Relaxed structures from a DFT study of the Σ11 (77-1)/(-5-57)[1-10] asymmetric tilt grain boundary in diamond-cubic Ge

They can include metastable forms and reference structures, such as a clean host or a free molecule. Learned potentials proposed many of the starting structures, and made any amorphous part.

One form of the boundary (Ge228), relaxed in r2SCAN:
228
Lattice="8.028 0 -0.0003 -2.007 19.9694 -0.0057 2.0724 3.7584 32.9725" pbc="T T T"
Ge 2.025 9.255 0.007
Ge 6.018 9.29 0.007
Ge 0.002 10.67 -0.006
Ge 3.995 10.705 -0.006
Ge 2.002 14.903 0.34
Ge 5.998 14.914 0.36
Ge 0 16.297 0.457
Ge 3.998 16.323 0.594
Ge 8.029 0.647 1.049
Ge 4.024 0.631 1.073
Ge 2.021 2.039 1.256
Ge 6.031 2.027 1.329
Ge 0.028 6.237 1.814
Ge 4.052 6.226 1.841
Ge 2.038 7.663 1.925
Ge 6.046 7.669 1.888
Ge -0.043 11.881 2.097
Ge 3.964 11.914 2.109
Ge 1.927 13.312 2.217
Ge 5.977 13.3 2.225
Ge -0.004 17.589 2.524
Ge 4.003 17.607 2.724
Ge 6.047 18.983 2.829
Ge 1.991 18.983 2.9
Ge 2.06 3.216 3.446
Ge 6.112 3.09 3.556
Ge 0.038 4.599 3.708
Ge 4.097 4.564 3.729
Ge 2.025 8.889 4.05
Ge 6.036 8.865 4.026
Ge 0.001 10.333 4.007
Ge 4.041 10.334 3.996
Ge 1.857 14.64 4.277
Ge 5.924 14.63 4.283
Ge -0.166 16.082 4.391
Ge 3.877 15.948 4.517
Ge 6.314 19.894 5.096
Ge 2.087 20.084 5.14
Ge 2.113 1.577 5.263
Ge 6.215 1.366 5.385
Ge 4.045 5.736 5.945
Ge 0.025 5.76 5.931
Ge 2.038 7.209 5.935
Ge 6.044 7.214 5.937
Ge 4.062 11.796 5.948
Ge -0.001 11.786 5.97
Ge 2.024 13.127 6.176
Ge -0.687 17.754 6.152
Ge 6.05 13.222 6.25
Ge 3.371 16.604 6.852
Ge 1.655 18.346 6.861
Ge 2.007 2.597 7.527
Ge 6.087 2.568 7.561
Ge 0.041 10.188 7.726
Ge 4.053 10.19 7.713
Ge 2.048 8.784 7.798
Ge 6.061 8.787 7.803
Ge 5.67 17.029 7.785
Ge 4.048 4.025 7.874
Ge 8.058 4.083 7.871
Ge 2.296 14.627 8.146
Ge 6.121 14.642 8.377
Ge 1.931 19.281 9.09
Ge -0.109 20.632 9.121
Ge 4.01 20.614 9.139
Ge 5.938 19.033 9.234
Ge 0.201 14.109 9.529
Ge 4.129 13.92 9.626
Ge 0.105 11.612 9.716
Ge 4.091 11.496 9.768
Ge 2.048 8.324 10.187
Ge 6.084 8.336 10.193
Ge 4.054 4.865 10.342
Ge 8.062 4.867 10.346
Ge 2.065 10.683 10.818
Ge 6.126 10.707 10.806
Ge 8.076 7.245 11.04
Ge 4.064 7.262 11.035
Ge 1.959 1.565 11.387
Ge 6.018 1.556 11.398
Ge 2 18.268 11.444
Ge 2.038 3.984 11.465
Ge 6.056 3.974 11.461
Ge 6.019 18.299 11.608
Ge 0.068 14.689 11.986
Ge 4.053 14.667 12.011
Ge 1.983 20.558 12.349
Ge 0.021 17.148 12.422
Ge 4.004 17.142 12.414
Ge 6.002 20.589 12.442
Ge 2.046 11.256 13.127
Ge 6.071 11.257 13.122
Ge 2.051 13.724 13.128
Ge 6.076 13.724 13.099
Ge 4.052 7.762 13.497
Ge 8.071 7.761 13.499
Ge 2.048 4.417 13.91
Ge 6.06 4.417 13.898
Ge 0.043 10.191 14.04
Ge 4.055 10.195 14.03
Ge 2.049 6.788 14.539
Ge 6.061 6.788 14.522
Ge 2.018 20.952 14.729
Ge 6.034 20.978 14.798
Ge 4.06 3.433 14.924
Ge 8.064 3.453 14.941
Ge 0.028 17.504 14.924
Ge 4.019 17.507 14.926
Ge 2.038 14.121 15.547
Ge 6.058 14.121 15.528
Ge 0.02 19.869 15.623
Ge 4.022 19.879 15.633
Ge 2.027 16.53 15.998
Ge 6.04 16.532 15.971
Ge 4.044 10.618 16.439
Ge 8.062 10.618 16.44
Ge 0.031 13.1 16.534
Ge 4.048 13.101 16.534
Ge 2.052 7.187 17.002
Ge 6.066 7.188 16.976
Ge 4.071 3.839 17.341
Ge 8.072 3.849 17.35
Ge 2.034 9.598 17.446
Ge 6.054 9.597 17.427
Ge 4.074 6.212 18.048
Ge 8.064 6.215 18.049
Ge 0.029 20.265 18.032
Ge 4.033 20.285 18.05
Ge 2.058 2.74 18.176
Ge 6.074 2.766 18.245
Ge 6.044 16.93 18.434
Ge 2.032 16.931 18.451
Ge 4.038 13.524 18.944
Ge 8.049 13.527 18.934
Ge 2.032 19.302 19.076
Ge 6.044 19.301 19.063
Ge 0.022 15.958 19.475
Ge 4.041 15.956 19.477
Ge 6.041 9.994 19.846
Ge 6.047 12.462 19.847
Ge 2.017 9.994 19.874
Ge 2.022 12.461 19.852
Ge 2.09 3.129 20.531
Ge 6.11 3.16 20.625
Ge 4.088 6.577 20.559
Ge 8.072 6.571 20.552
Ge 8.025 9.029 20.987
Ge 4.039 9.051 20.962
Ge 2.073 5.42 21.366
Ge 6.093 5.45 21.53
Ge 2.037 19.745 21.513
Ge 6.054 19.735 21.509
Ge 2.075 22.163 21.576
Ge 6.133 22.153 21.587
Ge 0.017 16.473 21.934
Ge 4.028 16.457 21.939
Ge 1.967 13.011 22.167
Ge 6.027 13.035 22.155
Ge 0.03 18.851 22.628
Ge 4.038 18.853 22.631
Ge 2.008 15.382 22.781
Ge 6.044 15.394 22.787
Ge 4.001 12.222 23.206
Ge 3.963 9.799 23.347
Ge 7.987 12.107 23.258
Ge 7.892 9.609 23.445
Ge 2.154 4.685 23.739
Ge 4.083 3.104 23.834
Ge 8.202 3.087 23.853
Ge 6.162 4.437 23.884
Ge 1.971 9.076 24.596
Ge 5.796 9.091 24.827
Ge 0.034 19.636 25.103
Ge 4.044 19.694 25.1
Ge 2.422 6.689 25.189
Ge 8.051 13.53 25.248
Ge 2.031 14.931 25.17
Ge 6.045 14.934 25.176
Ge 4.039 13.528 25.261
Ge 6.085 21.122 25.446
Ge 2.005 21.151 25.413
Ge 6.437 5.372 26.113
Ge 4.722 7.115 26.122
Ge 2.042 10.496 26.724
Ge 8.779 5.964 26.822
Ge 6.068 10.592 26.798
Ge 4.03 11.922 27.025
Ge 8.093 11.933 27.004
Ge 2.048 16.504 27.037
Ge 6.055 16.51 27.038
Ge 4.048 17.982 27.029
Ge 8.068 17.959 27.042
Ge 1.878 22.353 27.589
Ge 5.979 22.142 27.71
Ge 6.005 3.634 27.834
Ge 1.779 3.824 27.878
Ge 4.215 7.77 28.456
Ge 8.258 7.636 28.582
Ge 2.168 9.089 28.69
Ge 6.235 9.079 28.697
Ge 6.068 14.83 28.924
Ge 2.056 14.854 28.947
Ge 4.052 13.384 28.978
Ge 8.091 13.385 28.967
Ge 3.995 19.154 29.244
Ge 8.054 19.12 29.266
Ge 1.981 20.629 29.417
Ge 6.033 20.503 29.528
Ge 2.045 4.736 30.145
Ge 6.101 4.735 30.073
Ge 4.089 6.112 30.249
Ge 8.096 6.13 30.45
Ge 2.115 10.418 30.749
Ge 6.165 10.406 30.757
Ge 4.129 11.804 30.865
Ge 8.135 11.837 30.877
Ge 6.054 16.056 31.049
Ge 2.046 16.05 31.085
Ge 4.04 17.492 31.133
Ge 8.065 17.481 31.159
Ge 2.061 21.691 31.644
Ge 6.071 21.679 31.717
Ge 0.063 23.071 31.924
Ge 4.069 23.087 31.9
Ge 4.095 7.395 32.38
Ge 8.093 7.422 32.517
Ge 2.094 8.805 32.613
Ge 6.09 8.816 32.634

One form of the boundary (Ge114), relaxed in r2SCAN:
114
Lattice="4.014 0 0 -2.007 19.9694 0 1.5581 -5.9368 32.7869" pbc="T T T"
Ge 1.981 12.144 0.289
Ge -0.038 13.534 0.535
Ge 1.994 17.72 0.874
Ge 0.001 19.154 0.91
Ge 0.019 3.543 1.226
Ge 2.034 4.927 1.41
Ge 0.048 8.924 1.9
Ge 2.037 10.318 1.925
Ge -0.099 14.756 2.711
Ge 1.894 16.2 2.848
Ge 2.021 0.562 2.895
Ge 0.042 1.954 3.064
Ge 2.146 6.016 3.648
Ge 0.107 7.417 3.871
Ge 1.949 11.463 4.033
Ge -0.066 12.846 4.297
Ge 1.76 -0.849 4.822
Ge 1.777 17.713 4.825
Ge 0.428 2.93 5.312
Ge 2.341 4.412 5.537
Ge 1.942 10.017 6.044
Ge -0.053 8.606 6.071
Ge 1.341 0.861 6.549
Ge -0.119 13.093 6.732
Ge 1.773 16.664 7.012
Ge -0.227 15.363 7.447
Ge 1.89 11.939 7.57
Ge 1.977 5.602 7.733
Ge 3.415 0.586 7.94
Ge -0.051 7.067 8.056
Ge 1.635 18.313 8.884
Ge 1.796 3.808 9.419
Ge 3.775 2.37 9.545
Ge -0.283 15.29 9.855
Ge 1.809 11.822 10.02
Ge -0.344 17.713 10.17
Ge -0.157 8.196 10.442
Ge 1.737 14.205 10.707
Ge -0.196 10.692 10.883
Ge 1.763 4.911 11.602
Ge 1.837 7.341 11.624
Ge 3.79 1.684 11.923
Ge 1.753 -1.781 12.547
Ge 3.77 4.004 12.659
Ge 1.781 0.647 12.887
Ge 1.775 14.67 13.103
Ge -0.207 11.184 13.358
Ge 1.761 17.125 13.495
Ge -0.228 13.604 14.017
Ge 1.803 7.791 14.088
Ge 1.799 10.224 14.395
Ge 3.784 4.399 15.019
Ge -0.212 6.819 15.176
Ge 1.786 1.013 15.339
Ge 3.787 -2.441 15.921
Ge 1.776 3.387 15.976
Ge 3.793 0.002 16.33
Ge -0.228 14.03 16.457
Ge 1.789 10.646 16.811
Ge -0.222 16.474 16.866
Ge 1.779 13.019 17.448
Ge 3.777 7.213 17.611
Ge -0.219 9.633 17.768
Ge 1.766 3.809 18.391
Ge 1.762 6.241 18.699
Ge 3.793 0.429 18.77
Ge 1.804 -3.092 19.292
Ge 3.772 2.848 19.429
Ge 1.79 -0.637 19.684
Ge 1.784 13.386 19.9
Ge -0.205 10.029 20.128
Ge 1.812 15.813 20.24
Ge -0.225 12.349 20.864
Ge 1.729 6.692 21.163
Ge 1.802 9.122 21.185
Ge 3.761 3.341 21.904
Ge 1.828 -0.172 22.08
Ge 3.722 5.837 22.345
Ge 3.909 -3.68 22.617
Ge 1.756 2.211 22.767
Ge 3.848 -1.257 22.932
Ge -0.21 11.662 23.242
Ge 1.769 10.224 23.368
Ge 1.93 -4.281 23.903
Ge 3.616 6.965 24.731
Ge 0.151 13.446 24.847
Ge 1.588 8.431 25.054
Ge 1.675 2.094 25.217
Ge 3.792 -1.33 25.34
Ge 1.792 -2.631 25.775
Ge 3.684 0.94 26.054
Ge 2.224 13.172 26.238
Ge 1.623 4.016 26.743
Ge 3.618 5.427 26.716
Ge 1.224 9.62 27.25
Ge 3.137 11.103 27.475
Ge 1.788 -3.681 27.961
Ge 1.805 14.882 27.965
Ge 3.631 1.187 28.49
Ge 1.616 2.57 28.754
Ge 3.458 6.615 28.916
Ge 1.419 8.016 29.139
Ge 3.524 12.078 29.723
Ge 1.671 -2.167 29.939
Ge 1.544 13.471 29.892
Ge 3.664 -0.723 30.076
Ge 1.528 3.714 30.862
Ge 3.517 5.109 30.887
Ge 1.531 9.105 31.377
Ge 3.546 10.489 31.561
Ge 3.564 -5.121 31.877
Ge 1.571 -3.688 31.913
Ge 3.603 0.499 32.252
Ge 1.584 1.888 32.498

One form of the boundary (Ge232), relaxed in r2SCAN:
232
Lattice="8.028 0 -0.0001 -2.007 19.9694 -0.018 -2.0081 6.7733 33.5751" pbc="T T T"
Ge 3.01 0.699 0.174
Ge 7.024 0.701 0.166
Ge 1.003 4.948 0.679
Ge 5.017 4.944 0.682
Ge 3.012 6.383 0.769
Ge 7.023 6.383 0.768
Ge 1.002 10.568 1.061
Ge 5.019 10.57 1.058
Ge -1.004 11.98 1.112
Ge 3.009 11.973 1.106
Ge 1.004 16.233 1.487
Ge 5.017 16.232 1.489
Ge -1.004 17.651 1.633
Ge 3.011 17.654 1.624
Ge 3.007 1.917 2.343
Ge 7.026 1.915 2.338
Ge 1.001 3.343 2.581
Ge 5.018 3.337 2.586
Ge 3.012 7.558 2.935
Ge 7.022 7.558 2.934
Ge 1.004 9.015 2.954
Ge 5.017 9.02 2.952
Ge -1.002 13.131 3.265
Ge 3.011 13.135 3.252
Ge 1.005 14.532 3.259
Ge 5.017 14.532 3.262
Ge -1.005 18.843 3.778
Ge 3.008 18.865 3.756
Ge 5.02 20.25 4.147
Ge 0.997 20.251 4.15
Ge 0.999 4.473 4.843
Ge 3.013 5.927 4.848
Ge 5.019 4.458 4.853
Ge 7.021 5.939 4.858
Ge 0.999 10.503 4.898
Ge 5.024 10.505 4.898
Ge 3.01 11.89 5.349
Ge -1.002 11.908 5.38
Ge 1.017 15.659 5.409
Ge 4.999 15.659 5.412
Ge -1.006 17.054 5.389
Ge 3.008 17.091 5.37
Ge 2.995 1.345 6.419
Ge 7.038 1.342 6.417
Ge 1.017 8.879 6.66
Ge 5.002 8.88 6.66
Ge 1.001 2.789 6.787
Ge 5.018 2.759 6.798
Ge 3.01 7.434 6.772
Ge -1.005 7.467 6.774
Ge 3.009 18.114 7.525
Ge -1.004 18.003 7.574
Ge 1.046 14.734 7.768
Ge 4.969 14.738 7.774
Ge 0.981 19.379 7.951
Ge 5.038 19.376 7.951
Ge 1.051 10.197 8.733
Ge 4.959 10.196 8.733
Ge -1.002 15.804 8.685
Ge 3.005 15.979 8.66
Ge 1.72 12.6 8.912
Ge 4.298 12.6 8.91
Ge 3.008 6.846 9.16
Ge -1.008 6.942 9.165
Ge 0.988 3.367 9.377
Ge 5.025 3.358 9.38
Ge 3.005 9.207 9.833
Ge -1.009 9.362 9.784
Ge 0.984 5.783 10.029
Ge 5.032 5.778 10.028
Ge 0.995 19.934 10.33
Ge 5.02 19.917 10.333
Ge 3.004 2.419 10.519
Ge 7.024 2.395 10.525
Ge -1.001 16.422 11.039
Ge 3.002 16.475 11.035
Ge 1.072 13.036 11.333
Ge 4.949 13.039 11.328
Ge -1.002 18.892 11.32
Ge 3.004 18.925 11.328
Ge 1.018 15.423 11.993
Ge 4.998 15.431 11.973
Ge 3.01 9.641 12.189
Ge -1.006 9.658 12.161
Ge -1.005 12.102 12.328
Ge 0.998 6.161 12.512
Ge 5.02 6.159 12.512
Ge 3.013 12.074 12.495
Ge 3.009 2.791 13.01
Ge 7.025 2.784 13.013
Ge 0.997 8.58 13.059
Ge 5.023 8.579 13.061
Ge -1.004 5.182 13.558
Ge 3.009 5.19 13.553
Ge -1.002 19.307 13.722
Ge 3.007 19.324 13.729
Ge -1.002 21.75 14.06
Ge 3.008 21.762 14.067
Ge 1.005 15.86 14.396
Ge 5.01 15.868 14.368
Ge 1.005 18.309 14.72
Ge 5.014 18.313 14.71
Ge -1.006 12.488 14.778
Ge 3.013 12.465 14.891
Ge -1.019 14.878 15.369
Ge 3.022 14.875 15.387
Ge 0.995 8.981 15.462
Ge 5.024 8.982 15.467
Ge 0.983 11.432 15.787
Ge 5.039 11.434 15.798
Ge -1.004 5.566 16.019
Ge 3.009 5.573 16.014
Ge -1.003 7.99 16.465
Ge 3.009 7.999 16.453
Ge -1.002 22.134 16.526
Ge 3.007 22.143 16.533
Ge 1.005 4.57 17.048
Ge 5.015 4.578 17.055
Ge 1.003 18.713 17.129
Ge 5.016 18.723 17.116
Ge 1.003 21.139 17.567
Ge 5.017 21.146 17.562
Ge -1.027 15.278 17.783
Ge 3.03 15.28 17.795
Ge -1.011 17.73 18.115
Ge 3.018 17.731 18.119
Ge 0.991 11.838 18.195
Ge 5.031 11.834 18.212
Ge 1 14.247 18.69
Ge 5.019 14.225 18.803
Ge -1.001 8.399 18.871
Ge 3.008 8.403 18.861
Ge -0.998 10.845 19.213
Ge 3.007 10.853 19.185
Ge 1.004 4.951 19.514
Ge 5.014 4.963 19.521
Ge 1.006 7.388 19.853
Ge 5.015 7.405 19.86
Ge 1.004 21.523 20.028
Ge 5.016 21.53 20.023
Ge -1.01 18.134 20.52
Ge 3.016 18.133 20.522
Ge -3.012 23.928 20.568
Ge 1.004 23.922 20.572
Ge 0.999 14.639 21.087
Ge -1.007 20.553 21.069
Ge 3.015 20.551 21.069
Ge 5.017 14.611 21.253
Ge 1.002 17.071 21.392
Ge 5.018 17.054 21.42
Ge -0.985 11.282 21.608
Ge 2.994 11.289 21.588
Ge 2.941 13.676 22.248
Ge 1.009 7.787 22.253
Ge 5.014 7.821 22.261
Ge -0.936 13.673 22.253
Ge 1.011 10.237 22.546
Ge 5.013 10.29 22.542
Ge -3.012 24.317 23.056
Ge 1.008 24.293 23.063
Ge -1.007 6.796 23.248
Ge 3.017 6.779 23.252
Ge -1.019 20.934 23.553
Ge 3.029 20.93 23.552
Ge 1.007 17.505 23.748
Ge 5.022 17.351 23.797
Ge 3.024 23.346 24.204
Ge -1.012 23.354 24.201
Ge 5.02 19.77 24.416
Ge 1.005 19.866 24.421
Ge -0.285 14.113 24.671
Ge 2.292 14.112 24.669
Ge -0.946 16.516 24.848
Ge 2.962 16.515 24.848
Ge 1.008 10.733 24.921
Ge 5.015 10.909 24.896
Ge -1.025 7.336 25.631
Ge 3.031 7.333 25.63
Ge -0.957 11.974 25.807
Ge 2.967 11.979 25.813
Ge 5.017 8.71 26.007
Ge 1.004 8.598 26.056
Ge 5.017 19.245 26.807
Ge 1.002 19.279 26.81
Ge 3.012 23.924 26.794
Ge -1.005 23.953 26.784
Ge -0.989 17.832 26.921
Ge 2.995 17.833 26.921
Ge -3.025 25.37 27.164
Ge 1.018 25.367 27.162
Ge 1.005 9.621 28.212
Ge 5.019 9.658 28.192
Ge -0.986 11.053 28.169
Ge 2.996 11.053 28.172
Ge 1.002 14.822 28.232
Ge 5.015 14.804 28.201
Ge -1.011 16.207 28.683
Ge 3.014 16.21 28.683
Ge -3.008 20.773 28.723
Ge 1 20.786 28.733
Ge 3.013 22.239 28.738
Ge -1.007 22.255 28.728
Ge -1.008 6.463 29.434
Ge 3.016 6.462 29.432
Ge 1.004 7.848 29.825
Ge 5.017 7.869 29.804
Ge -1.005 12.181 30.319
Ge 3.007 12.18 30.322
Ge 1.001 13.578 30.329
Ge 5.015 13.581 30.316
Ge -1.004 17.693 30.629
Ge 3.009 17.697 30.627
Ge -3.01 19.154 30.647
Ge 1.001 19.154 30.646
Ge -1.006 23.376 30.996
Ge 3.011 23.369 31
Ge -3.014 24.798 31.243
Ge 1.006 24.795 31.238
Ge 5.016 9.061 31.948
Ge 1.002 9.059 31.957
Ge -1.005 10.48 32.092
Ge 3.009 10.479 32.094
Ge 1.004 14.739 32.475
Ge 5.016 14.733 32.469
Ge -1.006 16.142 32.523
Ge 3.011 16.145 32.521
Ge -3.011 20.33 32.813
Ge 1.001 20.329 32.812
Ge -1.005 21.768 32.899
Ge 3.01 21.764 32.903
Ge -3.012 26.012 33.415
Ge 1.003 26.013 33.408

One form of the boundary (Ge114), relaxed in r2SCAN:
114
Lattice="4.014 0 0 -2.007 19.9694 0 -1.5945 3.9748 32.823" pbc="T T T"
Ge 2.009 9.28 0.016
Ge 1.99 14.937 0.354
Ge -0.017 16.341 0.571
Ge -0.005 0.627 1.079
Ge 2.004 2.03 1.279
Ge 0.022 6.223 1.812
Ge 2.038 7.655 1.889
Ge 0.002 11.894 2.069
Ge 1.999 13.285 2.167
Ge -0.029 17.614 2.702
Ge 1.973 18.999 2.936
Ge 1.988 3.179 3.48
Ge 0 4.605 3.71
Ge 2.095 8.889 4.001
Ge 0.095 10.334 3.956
Ge 1.986 14.583 4.209
Ge -0.045 15.929 4.447
Ge -2.145 20.052 5.191
Ge 1.906 1.542 5.334
Ge 0.082 5.818 5.904
Ge 2.103 7.268 5.91
Ge 0.192 11.787 5.907
Ge 2.213 13.16 6.147
Ge -0.419 16.753 6.732
Ge 1.673 18.203 6.918
Ge 2.054 2.733 7.508
Ge 0.207 10.235 7.697
Ge 0.067 4.182 7.843
Ge 2.205 8.837 7.778
Ge -1.403 14.713 8.08
Ge -1.966 19.368 9.032
Ge 0.056 20.811 9.086
Ge 0.517 14.125 9.458
Ge 0.35 11.659 9.679
Ge 2.252 8.427 10.17
Ge 0.164 4.983 10.309
Ge 2.332 10.8 10.755
Ge 0.234 7.36 11.018
Ge 2.132 1.694 11.352
Ge 2.172 4.106 11.427
Ge -1.861 18.395 11.373
Ge 0.269 14.791 11.884
Ge 0.163 17.263 12.287
Ge -1.875 20.673 12.311
Ge -1.752 13.836 13.011
Ge 2.241 11.37 13.062
Ge 0.216 7.873 13.471
Ge 2.208 4.539 13.862
Ge 0.226 10.307 13.977
Ge 2.222 6.903 14.505
Ge -1.827 21.071 14.679
Ge 0.182 17.624 14.805
Ge 0.204 3.55 14.868
Ge -1.79 14.233 15.438
Ge 0.184 19.986 15.543
Ge -1.82 16.645 15.861
Ge 0.203 10.731 16.382
Ge 0.21 13.213 16.441
Ge 2.232 7.3 16.962
Ge 0.228 3.958 17.28
Ge 2.202 9.711 17.385
Ge 0.23 6.32 18.018
Ge 0.208 20.394 17.955
Ge 2.239 2.874 18.144
Ge -1.81 17.042 18.318
Ge 0.186 13.637 18.846
Ge -1.796 19.405 18.961
Ge 0.196 16.071 19.352
Ge 2.165 10.108 19.812
Ge -1.829 12.574 19.761
Ge 2.288 3.271 20.512
Ge 0.249 6.681 20.536
Ge 0.143 9.153 20.939
Ge 2.274 5.549 21.45
Ge -1.76 19.838 21.396
Ge -1.72 22.25 21.471
Ge 0.179 16.584 21.805
Ge -1.92 13.144 22.068
Ge 0.249 18.961 22.514
Ge -1.839 15.517 22.653
Ge 0.063 12.286 23.144
Ge -0.105 9.82 23.365
Ge 0.357 3.133 23.737
Ge 2.379 4.577 23.791
Ge 1.815 9.232 24.743
Ge -1.792 15.107 25.045
Ge 0.345 19.762 24.98
Ge 0.205 13.709 25.126
Ge -1.642 21.211 25.315
Ge -1.261 5.741 25.905
Ge 0.832 7.191 26.091
Ge -1.8 10.785 26.676
Ge 0.221 12.157 26.916
Ge -1.69 16.676 26.913
Ge 0.331 18.126 26.919
Ge -1.494 22.402 27.489
Ge 2.557 3.892 27.632
Ge 0.458 8.015 28.376
Ge -1.573 9.361 28.614
Ge -1.683 15.055 28.822
Ge 0.317 13.61 28.867
Ge 0.413 19.339 29.113
Ge -1.576 20.765 29.343
Ge -1.56 4.945 29.887
Ge 0.442 6.33 30.121
Ge -1.586 10.659 30.656
Ge 0.41 12.05 30.754
Ge -1.625 16.289 30.934
Ge 0.39 17.722 31.011
Ge -1.592 21.914 31.544
Ge 0.417 23.318 31.744
Ge 0.43 7.603 32.252
Ge -1.577 9.007 32.469
Ge -1.596 14.665 32.807

One form of the boundary (Ge114), relaxed in r2SCAN:
114
Lattice="4.014 0 0 -2.007 19.9694 0 1.5889 -5.8041 32.5595" pbc="T T T"
Ge 2.014 12.157 0.248
Ge 0.006 13.535 0.484
Ge 2.01 17.756 0.841
Ge 0.005 19.196 0.96
Ge 0.001 3.48 1.29
Ge 2.008 4.882 1.417
Ge -0.005 8.972 1.886
Ge 1.996 10.352 1.892
Ge -0.011 14.728 2.642
Ge 2.002 16.143 2.73
Ge 2.017 0.571 3.038
Ge 0.018 1.967 3.213
Ge 2.033 6.075 3.589
Ge 0.011 7.46 3.825
Ge 1.942 11.494 3.99
Ge -0.067 12.86 4.256
Ge 1.999 17.553 4.723
Ge 0.02 18.932 4.85
Ge 0.139 3.155 5.4
Ge 2.114 4.579 5.52
Ge -0.072 8.662 6.004
Ge 1.925 10.043 5.977
Ge -0.152 13.047 6.69
Ge 1.739 16.528 6.898
Ge 2.385 0.037 7.034
Ge 0.311 1.443 7.184
Ge -0.269 15.29 7.41
Ge 1.855 11.921 7.53
Ge 1.962 5.791 7.689
Ge -0.062 7.213 8.017
Ge 1.393 18.293 8.61
Ge 3.971 2.582 9.311
Ge 1.952 4.001 9.333
Ge -0.381 15.337 9.807
Ge 1.764 11.874 9.975
Ge -0.533 17.781 9.989
Ge -0.159 8.293 10.39
Ge 1.652 14.252 10.659
Ge -0.232 10.768 10.845
Ge 1.882 5.019 11.528
Ge 1.847 7.441 11.561
Ge 3.876 1.743 11.674
Ge 1.732 -1.715 12.372
Ge 3.883 4.052 12.514
Ge 1.853 0.718 12.674
Ge 1.755 14.732 13.044
Ge -0.227 11.265 13.305
Ge 1.747 17.194 13.356
Ge 1.812 7.879 14.01
Ge -0.248 13.676 13.973
Ge 1.781 10.307 14.334
Ge 3.846 4.453 14.875
Ge 1.841 1.077 15.141
Ge -0.196 6.882 15.063
Ge 3.8 -2.378 15.792
Ge 1.836 3.439 15.819
Ge 3.844 0.069 16.146
Ge -0.248 14.096 16.413
Ge 1.76 10.726 16.741
Ge -0.205 16.543 16.767
Ge 1.755 13.088 17.419
Ge 3.792 7.283 17.496
Ge -0.25 9.712 17.684
Ge 1.815 3.859 18.226
Ge 1.784 6.286 18.549
Ge 3.844 0.489 18.587
Ge 1.849 -3.029 19.203
Ge 3.823 2.9 19.254
Ge 1.841 -0.566 19.516
Ge 1.743 13.447 19.885
Ge -0.287 10.113 20.046
Ge 1.864 15.88 20.187
Ge -0.28 12.422 20.885
Ge 1.749 6.725 20.998
Ge 1.714 9.146 21.032
Ge 3.828 3.397 21.715
Ge 1.944 -0.086 21.9
Ge 3.755 5.872 22.169
Ge 4.129 -3.616 22.571
Ge 1.832 2.291 22.584
Ge 3.977 -1.171 22.752
Ge 1.644 10.164 23.226
Ge -0.375 11.584 23.248
Ge 2.203 -4.128 23.949
Ge 3.658 6.952 24.542
Ge 1.634 8.374 24.87
Ge 1.741 2.245 25.03
Ge 3.865 -1.124 25.149
Ge 3.285 12.722 25.376
Ge 1.211 14.128 25.525
Ge 1.857 -2.362 25.662
Ge 3.748 1.119 25.87
Ge 1.671 4.123 26.583
Ge 3.668 5.503 26.555
Ge 1.482 9.587 27.04
Ge 3.457 11.011 27.16
Ge 3.576 -4.767 27.709
Ge 1.597 -3.388 27.836
Ge 3.663 1.305 28.303
Ge 1.654 2.671 28.57
Ge 3.585 6.705 28.735
Ge 1.563 8.09 28.971
Ge 3.578 12.198 29.346
Ge 1.579 13.595 29.522
Ge 1.594 -1.978 29.829
Ge 3.607 -0.562 29.918
Ge 1.6 3.814 30.667
Ge 3.601 5.193 30.674
Ge 1.588 9.283 31.143
Ge 3.595 10.685 31.269
Ge 3.591 -5.03 31.6
Ge 1.586 -3.591 31.719
Ge 3.59 0.63 32.075
Ge 1.582 2.008 32.311
